Relaxed structures from a DFT study of a regular Al-O bond near the interface of Al2O3 on As-terminated In0.5Ga0.5As(001)

They can include metastable forms and reference structures, such as a clean host or a free molecule. Learned potentials proposed many of the starting structures, and made any amorphous part.

A reaction's end (Al58As56Ga24H6In24O82), relaxed in r2SCAN:
250
Lattice="11.849 0 0 0 11.7451 0 -0.5169 -0.4714 31.2563" pbc="T T T"
As 0.932 0.74 0.225
As 7.945 2.087 0.245
As 4.135 4.702 0.201
As 8.113 7.733 0.262
As 10.648 4.829 0.402
H 5.244 5.724 0.404
As 0.671 6.495 0.508
As 3.474 9.357 0.633
As 9.596 9.696 0.643
In 11.8 2.752 1.566
In 5.793 8.713 1.556
Ga 2.648 11.466 1.605
Ga 8.519 0.003 1.741
In 5.718 2.934 1.685
Ga 2.623 5.702 1.906
Ga 9.001 5.931 1.859
In 11.685 8.604 1.89
As 4.104 1.296 3.014
As 10.081 1.378 3.108
As 7.383 4.409 3.114
As 4.183 7.182 3.178
As 7.252 10.168 3.207
As 1.417 4.104 3.299
As 1.393 10.126 3.302
As 10.131 7.274 3.517
Ga 8.685 2.819 4.573
In 5.652 11.653 4.64
Ga 2.845 2.711 4.676
In 5.709 5.709 4.691
Ga 2.804 8.628 4.67
In 11.582 11.609 4.666
In 11.717 5.63 4.775
Ga 8.645 8.741 4.764
As 1.417 1.28 6.124
As 7.321 1.348 6.076
As 4.123 10.136 6.138
As 4.165 4.19 6.161
As 10.021 4.21 6.154
As 1.453 7.17 6.162
As 7.28 7.218 6.16
As 10.033 10.168 6.198
Ga 8.663 -0.104 7.598
In 5.76 2.755 7.639
In 11.67 2.757 7.598
Ga 2.79 5.685 7.597
Ga 8.669 5.734 7.586
In 11.657 8.637 7.604
In 5.707 8.686 7.645
Ga 2.753 11.567 7.614
As 4.137 1.282 9.084
As 10.053 1.31 9.066
As 1.404 4.252 9.063
As 7.325 4.278 9.081
As 4.122 7.157 9.068
As 10.036 7.178 9.071
As 1.397 10.105 9.084
As 7.327 10.163 9.083
Ga 2.775 2.781 10.511
Ga 8.715 2.809 10.501
In 11.617 5.685 10.538
Ga 2.747 8.599 10.528
Ga 8.677 8.669 10.539
In 11.64 11.575 10.539
In 5.745 -0.149 10.593
In 5.7 5.714 10.567
As 1.377 1.355 11.961
As 7.354 1.403 11.995
As 4.128 4.209 12.037
As 10.061 4.193 12.037
As 1.351 7.15 12.003
As 7.3 7.193 12.009
As 4.16 10.031 11.965
As 10.066 10.107 12.025
Ga 2.781 -0.175 13.278
Ga 8.747 -0.055 13.411
Ga 2.686 5.648 13.449
Ga 8.643 5.674 13.42
In -0.219 8.606 13.527
In -0.178 2.76 13.563
In 5.795 2.83 13.563
In 5.709 8.604 13.563
As 4.121 1.233 14.769
As 1.419 10.224 14.784
As 7.328 10.302 14.811
As 4.003 7.073 14.928
As 9.947 7.082 14.918
As 10.109 1.277 15.068
As 1.413 4.201 15.081
As 7.33 4.372 15.089
Ga 2.817 8.819 16.238
Ga 8.713 8.86 16.193
In 5.563 -0.218 16.378
Ga 2.799 2.519 16.403
Ga 8.719 2.807 16.449
In -0.037 -0.167 16.545
In 11.547 5.61 16.487
In 5.554 5.741 16.605
As 0.698 7.923 17.437
As 6.529 8.046 17.541
H 9.445 6.52 17.612
H 8.374 0.229 17.761
As 2.131 0.591 17.795
As 7.295 1.298 17.773
As 4.56 3.522 17.756
As 10.635 9.527 17.795
As 4.579 9.594 17.847
As 10.027 4.177 18.196
O 9.202 6.89 18.478
H 9.517 7.837 18.53
H 1.015 7.736 18.91
Al 3.003 3.967 19.436
O 1.396 4.666 19.743
O 9.602 -0.282 19.782
O 6.844 5.931 19.796
Al -0.132 3.677 19.858
Al 8.618 5.796 19.904
O 0.026 1.901 20.031
Al 6.851 7.892 19.971
Al 1.608 1.026 20.116
Al 7.466 1.761 20.197
O 6.887 9.672 20.207
O 4.501 0.391 20.313
Al 10.403 1.021 20.521
O 9.145 2.312 20.53
O 3.808 5.18 20.555
Al 8.302 10.685 20.573
O 2.742 2.515 20.659
O 6.106 2.827 20.698
O 8.583 7.543 20.689
Al 5.608 10.877 20.669
Al 4.505 2.008 20.755
Al 5.464 5.769 20.871
O 7.114 0.207 20.995
Al 2.112 5.859 21.035
O 5.401 7.537 21.099
O 1.189 -0.151 21.315
O 2.604 7.537 21.411
O 8.763 5 21.547
O 11.153 3.866 21.571
O 0.369 6.405 21.591
Al 9.792 8.287 21.806
O -0.339 8.91 21.904
Al 9.338 3.361 21.987
Al 4.099 8.35 22.024
O 9.091 9.918 21.958
O 4.707 10.069 22.032
O 10.514 0.727 22.305
O 6.257 5.162 22.391
Al 1.056 7.852 22.414
Al 0.653 10.405 22.414
O 4.422 2.69 22.492
Al 6.189 3.365 22.454
O 1.973 4.778 22.491
O 7.801 2.581 22.637
Al 0.17 5.004 22.618
Al 2.714 3.219 22.732
Al 7.962 5.948 22.883
O 9.374 7.141 23.106
O 1.931 9.388 23.057
Al 11.416 1.868 23.34
O 1.249 2.429 23.306
Al 9.754 10.909 23.253
Al 4.79 10.999 23.598
O 5.893 0.769 23.747
O 10.098 3.018 23.654
O 4.096 7.736 23.724
O 11.421 10.749 23.864
O 8.473 0.046 24.046
Al 7.474 1.508 24.014
O 3.537 0.54 24.123
O 1.235 7.279 24.105
O 7.099 7.089 24.217
O 6.122 3.176 24.305
O 11.445 5.168 24.312
Al 4.642 1.968 24.429
O 8.319 4.877 24.357
O 6.133 10.029 24.381
O 3.227 3.326 24.608
Al 2.581 8.563 24.579
O 9.057 9.439 24.584
Al 8.808 7.715 24.694
Al 5.403 7.209 24.775
Al 9.952 4.306 24.886
O 3.761 9.986 24.862
O -0.038 1.44 25.03
Al 7.716 10.458 24.979
Al 6.693 4.656 25.089
Al 1.531 2.426 25.204
O 5.128 5.502 25.254
Al 0.835 6.039 25.336
Al -0.12 -0.248 25.43
Al 3.021 -0.272 25.678
O 7.899 1.695 25.81
Al 3.623 4.636 25.805
O 2.506 5.926 25.949
O 9.537 6.952 26.039
Al 5.314 9.867 26.002
O 1.363 10.769 25.96
O 0.994 3.745 26.222
O 2.457 1.336 26.278
O 4.943 2.001 26.258
O 5.33 8.106 26.313
O 2.232 8.456 26.333
O 9.866 3.472 26.439
O 10.32 0.054 26.498
Al 9.528 1.683 26.602
O 7.099 10.273 26.614
O 6.828 4.12 26.742
Al 6.558 2.358 26.763
O 0.31 6.7 26.909
O 4.416 11.143 26.882
Al 10.613 7.545 27.262
O 11.151 9.251 27.279
O 3.515 3.875 27.45
Al 1.142 9.571 27.355
Al 3.504 2.057 27.534
Al 2.155 6.997 27.481
Al 1.114 3.684 27.97
Al 5.218 7.635 28.048
Al 10.62 10.825 28.002
Al 9.7 3.729 28.293
Al 6.766 4.865 28.34
O 3.845 6.547 28.26
Al 7.681 10.041 28.279
O 6.898 2.049 28.43
O 9.379 1.955 28.371
O 6.601 6.599 28.418
O 8.395 8.492 28.412
O 0.46 11.14 28.384
O 1.846 2.15 28.608
Al 4.751 11.244 28.648
O 11.361 4.123 28.673
O 1.695 5.308 28.708
O 1.777 8.457 28.671
O 9.045 11.136 28.729
O 8.474 4.931 28.758
O 4.711 9.179 28.775
O 4.452 1.363 28.902
O 10.357 6.777 28.86
Al 3.628 4.908 28.978
O 6.541 11.202 29.025
Al 8.447 6.874 29.097
Al 8.002 0.833 29.209
O 5.431 4.122 29.212
O 2.975 11.054 29.184
Al 1.55 0.476 29.348
Al -0.075 5.742 29.362
Al 3.068 9.29 29.585
Al 5.669 2.379 29.705
H 9.507 9.425 30.471

A reaction's end (Al58As56Ga24H6In24O82), relaxed in r2SCAN:
250
Lattice="11.849 0 0 0 11.7451 0 -0.5169 -0.4714 31.2563" pbc="T T T"
As 0.905 0.71 0.232
As 4.127 4.699 0.221
As 7.963 2.082 0.275
As 8.106 7.728 0.267
As 10.618 4.797 0.409
H 5.235 5.715 0.452
As 0.638 6.469 0.519
As 3.448 9.324 0.646
As 9.594 9.683 0.649
In 11.783 2.726 1.569
In 5.777 8.699 1.554
Ga 2.625 11.436 1.609
Ga 8.515 -0.017 1.745
In 5.706 2.905 1.686
Ga 2.6 5.686 1.909
Ga 8.983 5.905 1.86
In 11.67 8.578 1.898
As 4.089 1.267 3
As 10.074 1.35 3.109
As 7.367 4.383 3.108
As 4.171 7.158 3.173
As 7.244 10.144 3.199
As 1.405 4.076 3.293
As 1.377 10.096 3.304
As 10.113 7.246 3.514
Ga 8.671 2.789 4.559
In 5.638 11.624 4.622
Ga 2.833 2.68 4.661
In 5.693 5.679 4.679
Ga 2.794 8.598 4.66
In 11.568 11.579 4.661
In 11.702 5.601 4.762
Ga 8.629 8.711 4.756
As 1.411 1.246 6.105
As 7.312 1.312 6.052
As 4.156 4.155 6.141
As 10.008 4.176 6.131
As 1.445 7.137 6.141
As 7.268 7.181 6.142
As 4.115 10.104 6.116
As 10.023 10.132 6.183
In 5.753 2.716 7.61
In 11.659 2.724 7.566
Ga 2.78 5.649 7.569
Ga 8.656 5.692 7.56
In 5.696 8.65 7.618
In 11.653 8.604 7.581
Ga 2.746 11.529 7.589
Ga 8.651 11.602 7.572
As 4.131 1.244 9.046
As 10.048 1.271 9.026
As 1.395 4.213 9.024
As 4.115 7.118 9.033
As 10.033 7.131 9.027
As 7.319 10.12 9.048
As 7.318 4.23 9.052
As 1.399 10.066 9.057
Ga 2.764 2.738 10.464
Ga 8.707 2.753 10.465
In 11.615 5.647 10.497
In 5.688 5.667 10.524
Ga 2.748 8.555 10.5
Ga 8.675 8.616 10.484
In 11.642 11.548 10.496
In 5.732 11.551 10.548
As 1.379 1.322 11.921
As 7.304 7.133 11.947
As 4.159 9.994 11.928
As 10.075 10.05 11.943
As 7.35 1.337 11.953
As 10.068 4.138 11.981
As 4.1 4.173 11.986
As 1.352 7.1 11.961
Ga 2.772 11.53 13.24
Ga 8.737 -0.162 13.337
Ga 8.664 5.622 13.35
Ga 2.66 5.59 13.428
In -0.156 2.746 13.52
In 5.758 2.771 13.473
In -0.21 8.575 13.463
In 5.735 8.562 13.494
As 4.12 1.184 14.727
As 1.408 10.191 14.74
As 3.991 7.071 14.837
As 9.955 7.055 14.826
As 7.396 10.167 14.777
As 10.164 1.16 14.946
As 7.29 4.333 14.991
As 1.379 4.184 15.093
Ga 8.529 2.534 16.095
Ga 8.76 8.71 16.245
Ga 2.848 8.819 16.188
In 5.592 11.416 16.246
Ga 2.776 2.454 16.36
In 11.555 5.757 16.447
In 5.501 5.743 16.503
In -0.086 11.436 16.568
As 0.763 7.962 17.431
As 6.59 7.957 17.507
H 8.421 -0.041 17.581
As 2.098 0.537 17.744
As 7.378 1.052 17.675
As 4.512 3.588 17.674
As 4.629 9.54 17.789
As 10.616 9.413 17.854
As 10.114 4.65 18.323
H 8.177 3.71 18.45
H 6.572 3.743 18.652
H 1.08 7.657 18.881
O 7.442 3.619 19.113
Al 3.073 4 19.477
O 9.718 -0.208 19.748
O 1.472 4.719 19.81
Al -0.117 3.831 19.922
O 6.903 6.06 19.911
Al 6.937 7.942 19.938
Al 1.584 1.099 20.036
O 0.033 2.037 19.972
Al 8.672 5.805 20.011
Al 7.46 1.928 20.088
O 6.966 9.719 20.18
O 4.493 0.325 20.36
O 8.798 7.596 20.425
Al 10.446 1.118 20.519
O 2.786 2.491 20.51
Al 8.382 10.779 20.493
O 9.165 2.364 20.57
O 3.865 5.223 20.596
Al 5.709 10.923 20.716
O 5.98 2.726 20.818
O 7.186 0.297 20.898
Al 4.423 1.902 20.918
Al 5.489 5.867 20.937
Al 2.163 5.899 21.073
O 5.45 7.632 21.129
O 1.167 -0.053 21.275
O 2.649 7.583 21.433
O 8.774 5.034 21.639
O 0.403 6.452 21.624
O 11.191 3.896 21.663
Al 9.853 8.338 21.688
O -0.286 8.968 21.854
O 9.136 9.969 21.891
Al 9.342 3.383 22.043
Al 4.138 8.416 22.054
O 4.794 10.11 22.083
O 10.542 0.813 22.313
O 6.242 5.183 22.436
Al 1.093 7.924 22.399
Al 0.68 10.476 22.373
Al 6.146 3.375 22.494
O 4.318 2.705 22.592
O 2.006 4.866 22.573
O 7.793 2.664 22.691
Al 0.19 5.073 22.673
Al 7.937 5.961 22.948
Al 2.716 3.352 22.981
O 9.3 7.238 23.012
O 1.973 9.47 23.036
Al 9.765 10.953 23.212
Al 11.422 1.939 23.376
O 1.256 2.506 23.412
Al 4.815 11.044 23.636
O 5.901 0.829 23.739
O 10.095 3.069 23.724
O 4.106 7.78 23.752
O 11.432 10.777 23.828
O 8.496 0.096 24.031
Al 7.492 1.549 24.024
O 1.228 7.392 24.114
O 3.553 0.568 24.188
O 7.096 7.138 24.238
O 6.083 3.222 24.345
O 8.309 4.929 24.429
O -0.396 5.24 24.364
O 6.163 10.104 24.427
Al 4.646 1.994 24.493
Al 8.821 7.787 24.645
Al 2.593 8.639 24.589
O 9.082 9.505 24.557
O 3.232 3.37 24.745
Al 5.408 7.253 24.81
Al 9.955 4.369 24.945
O 3.789 10.019 24.893
Al 7.758 10.522 25.003
O -0.056 1.436 25.056
Al 6.676 4.682 25.141
Al 1.494 2.409 25.315
O 5.123 5.555 25.319
Al -0.137 -0.262 25.417
Al 0.805 6.192 25.35
Al 3.033 -0.26 25.725
O 7.906 1.718 25.827
Al 3.621 4.696 25.897
O 1.361 10.771 25.946
O 2.45 5.939 25.978
O 9.582 7.019 25.978
Al 5.354 9.908 26.037
O 4.955 1.998 26.311
O 0.954 3.692 26.333
O 5.354 8.15 26.348
O 2.251 8.475 26.35
O 2.46 1.327 26.356
O 10.312 0.065 26.508
O 9.859 3.512 26.486
Al 9.547 1.713 26.612
O 7.147 10.313 26.639
Al 6.572 2.365 26.803
O 6.814 4.13 26.785
O 0.292 6.772 26.95
O 4.431 11.15 26.929
Al 10.569 7.606 27.284
O 11.153 9.295 27.298
Al 1.146 9.591 27.364
O 3.531 3.897 27.512
Al 2.147 7.021 27.515
Al 3.517 2.074 27.592
Al 10.645 10.871 28.024
Al 1.108 3.686 28.056
Al 5.22 7.658 28.074
Al 9.703 3.739 28.342
O 3.848 6.559 28.268
Al 7.721 10.048 28.298
O 9.399 1.958 28.39
Al 6.767 4.884 28.377
O 6.602 6.62 28.442
O 8.438 8.489 28.382
O 0.494 11.173 28.384
O 6.92 2.057 28.467
O 1.876 2.17 28.69
O 11.357 4.14 28.74
O 1.69 5.343 28.739
O 1.78 8.485 28.688
Al 4.772 11.252 28.694
O 8.474 4.948 28.784
O 4.717 9.189 28.82
O 9.075 11.142 28.772
O 4.477 1.372 28.947
O 10.346 6.794 28.87
Al 3.633 4.933 29.027
Al 8.448 6.885 29.121
O 6.568 11.196 29.053
Al 8.024 0.837 29.239
O 2.997 11.072 29.235
O 5.448 4.139 29.264
Al 1.569 0.486 29.389
Al -0.077 5.779 29.368
Al 3.07 9.305 29.614
Al 5.691 2.394 29.743
H 9.517 9.404 30.479

A reaction's end (Al58As56Ga24H6In24O82), relaxed in r2SCAN:
250
Lattice="11.849 0 0 0 11.7451 0 -0.5169 -0.4714 31.2563" pbc="T T T"
As 0.935 0.73 0.226
As 7.965 2.089 0.22
As 4.151 4.711 0.206
As 8.114 7.727 0.262
As 10.642 4.822 0.408
H 5.257 5.735 0.415
As 0.664 6.489 0.505
As 3.482 9.353 0.639
As 9.6 9.687 0.644
In 11.802 2.746 1.568
In 5.798 8.712 1.567
Ga 2.654 11.462 1.609
Ga 8.528 0.001 1.735
In 5.729 2.929 1.674
Ga 2.624 5.704 1.902
Ga 9.003 5.924 1.868
In 11.688 8.595 1.895
As 4.112 1.295 3.013
As 10.083 1.374 3.112
As 7.385 4.401 3.117
As 4.183 7.178 3.185
As 7.26 10.167 3.212
As 1.42 4.102 3.3
As 1.395 10.12 3.305
As 10.132 7.27 3.523
Ga 8.685 2.813 4.58
In 5.653 11.648 4.644
Ga 2.847 2.706 4.676
In 5.708 5.699 4.694
Ga 2.804 8.622 4.678
In 11.582 11.6 4.669
In 11.716 5.624 4.78
Ga 8.647 8.736 4.774
As 1.419 1.272 6.127
As 7.319 1.343 6.085
As 4.123 10.132 6.146
As 4.165 4.182 6.168
As 10.019 4.207 6.163
As 1.451 7.165 6.17
As 7.28 7.206 6.165
As 10.036 10.162 6.208
Ga 8.664 -0.109 7.605
In 11.668 2.748 7.599
Ga 2.786 5.675 7.603
Ga 8.663 5.726 7.604
In 11.66 8.633 7.618
In 5.709 8.676 7.649
Ga 2.752 11.56 7.625
In 5.758 2.749 7.651
As 4.133 1.277 9.098
As 10.055 1.304 9.074
As 1.399 4.239 9.068
As 7.321 4.263 9.106
As 4.122 7.146 9.071
As 10.032 7.178 9.083
As 1.398 10.101 9.105
As 7.327 10.157 9.085
Ga 2.762 2.77 10.527
Ga 8.711 2.784 10.525
In 11.607 5.669 10.538
Ga 2.755 8.584 10.538
In 5.745 -0.158 10.597
In 5.687 5.703 10.583
Ga 8.68 8.678 10.553
In 11.639 11.578 10.559
As 1.371 1.353 11.997
As 7.36 1.362 12.026
As 10.057 4.179 12.047
As 1.347 7.13 11.997
As 7.295 7.195 12.006
As 4.168 10.023 11.975
As 10.057 10.128 12.05
As 4.111 4.194 12.056
Ga 2.785 -0.192 13.293
Ga 8.635 5.673 13.408
Ga 8.742 -0.067 13.503
Ga 2.649 5.619 13.465
In -0.211 8.608 13.501
In -0.196 2.756 13.603
In 5.784 2.796 13.556
In 5.747 8.63 13.576
As 4.147 1.185 14.789
As 1.411 10.211 14.788
As 3.978 7.11 14.877
As 9.952 7.096 14.875
As 7.39 10.227 14.93
As 1.367 4.21 15.137
As 7.302 4.371 15.055
As 10.083 1.322 15.153
Ga 2.833 8.825 16.245
Ga 8.779 8.734 16.33
In 5.609 -0.246 16.424
Ga 2.768 2.466 16.374
Ga 8.678 2.911 16.527
In 5.461 5.703 16.482
In 11.471 5.707 16.495
In -0.092 -0.236 16.561
As 0.726 7.93 17.469
As 6.583 7.866 17.607
As 4.494 3.548 17.722
H 8.392 0.315 17.803
As 2.105 0.537 17.762
As 7.277 1.343 17.835
As 4.617 9.53 17.868
As 10.645 9.474 17.879
As 9.873 4.499 18.246
H 1.075 7.694 18.93
H 6.398 4.673 18.999
Al 2.92 3.96 19.408
H 10.571 7.277 19.499
O 1.313 4.677 19.743
O 6.656 5.319 19.68
O 9.614 -0.24 19.762
O -0.027 1.962 19.942
Al -0.25 3.745 19.861
Al 1.557 1.073 20.044
Al 6.557 8.058 20.035
Al 8.524 5.84 20.05
O 9.869 7.205 20.16
O 6.886 9.753 20.187
O 4.536 0.389 20.318
Al 7.452 1.768 20.284
Al 10.395 1.061 20.524
O 9.132 2.338 20.545
O 2.715 2.487 20.528
O 3.709 5.136 20.555
Al 8.359 10.687 20.57
O 6.042 2.78 20.739
Al 4.434 1.994 20.785
Al 5.658 10.945 20.766
Al 5.338 5.75 20.888
O 5.109 7.523 20.935
Al 2.04 5.83 21.041
O 7.184 0.202 21.094
O 7.622 7.105 21.07
O 1.218 -0.085 21.29
O 2.534 7.504 21.402
O 11.119 3.858 21.604
O 8.69 4.933 21.582
O 0.325 6.417 21.661
Al 10.052 8.187 21.671
O 9.197 9.784 21.84
O -0.19 8.968 21.868
Al 9.3 3.357 22.031
Al 3.956 8.404 22.032
O 4.738 10.069 22.057
O 10.527 0.744 22.296
O 6.122 5.171 22.387
Al 1.087 7.854 22.438
Al 0.766 10.442 22.389
O 4.331 2.682 22.504
Al 6.141 3.377 22.466
O 1.917 4.776 22.523
O 7.757 2.565 22.631
Al 0.112 5.003 22.652
Al 7.843 6.133 22.677
Al 2.682 3.264 22.878
O 9.441 7.156 22.985
O 2.074 9.396 23.004
Al 9.784 10.771 23.219
Al 11.376 1.877 23.374
O 1.226 2.419 23.381
Al 4.798 10.995 23.628
O 5.885 0.77 23.729
O 10.061 3.036 23.692
O 4.091 7.739 23.716
O -0.37 10.741 23.821
O 8.497 -0.021 23.965
Al 7.5 1.437 23.961
O 7.109 7.201 24.119
O 1.218 7.366 24.147
O 3.539 0.53 24.151
O 6.066 3.197 24.296
O 8.275 4.971 24.312
O 11.432 5.19 24.347
Al 4.639 1.964 24.442
O 6.158 10.045 24.395
O 9.115 9.423 24.517
Al 8.863 7.682 24.578
Al 2.616 8.578 24.61
O 3.221 3.34 24.663
Al 5.437 7.248 24.742
Al 9.881 4.385 24.882
O 3.791 9.984 24.889
Al 7.764 10.422 24.966
O -0.107 1.432 25.077
Al 6.691 4.665 25.051
Al 1.485 2.4 25.273
O 5.146 5.547 25.256
Al 0.808 6.098 25.346
Al -0.128 -0.285 25.414
Al 3.036 -0.281 25.705
O 7.925 1.671 25.747
Al 3.644 4.669 25.824
O 2.476 5.916 25.947
O 1.37 10.747 25.942
O 9.583 6.957 25.962
Al 5.359 9.874 26.021
O 2.455 1.316 26.31
O 4.956 1.978 26.26
O 0.966 3.702 26.285
O 5.361 8.112 26.305
O 9.837 3.503 26.42
O 2.27 8.453 26.363
O 10.296 0.002 26.473
Al 9.575 1.686 26.534
O 7.158 10.26 26.607
Al 6.588 2.344 26.716
O 6.832 4.11 26.708
O 0.307 6.722 26.934
O 4.445 11.139 26.895
Al 10.584 7.556 27.256
O 11.162 9.25 27.282
Al 1.152 9.561 27.365
Al 3.526 2.059 27.542
O 3.544 3.878 27.453
Al 2.154 6.986 27.501
Al 1.109 3.669 28.015
Al 5.225 7.626 28.034
Al 10.637 10.828 27.998
O 3.854 6.533 28.248
O 9.414 1.932 28.316
Al 9.702 3.717 28.263
Al 6.774 4.853 28.308
Al 7.717 10.021 28.278
O 6.929 2.03 28.386
O 6.608 6.588 28.408
O 8.432 8.465 28.379
O 0.481 11.148 28.37
O 1.878 2.151 28.642
O 11.352 4.113 28.698
O 8.475 4.912 28.745
O 1.698 5.304 28.718
O 1.78 8.452 28.69
O 9.073 11.115 28.749
Al 4.773 11.238 28.659
O 10.345 6.76 28.848
O 4.722 9.163 28.777
O 4.479 1.355 28.906
Al 3.648 4.899 28.984
O 6.567 11.181 29.014
Al 8.447 6.854 29.098
Al 8.036 0.826 29.177
O 5.456 4.108 29.206
O 2.994 11.048 29.19
Al 1.57 0.47 29.357
Al -0.082 5.743 29.355
Al 3.083 9.282 29.591
Al 5.715 2.366 29.677
H 9.518 9.411 30.474
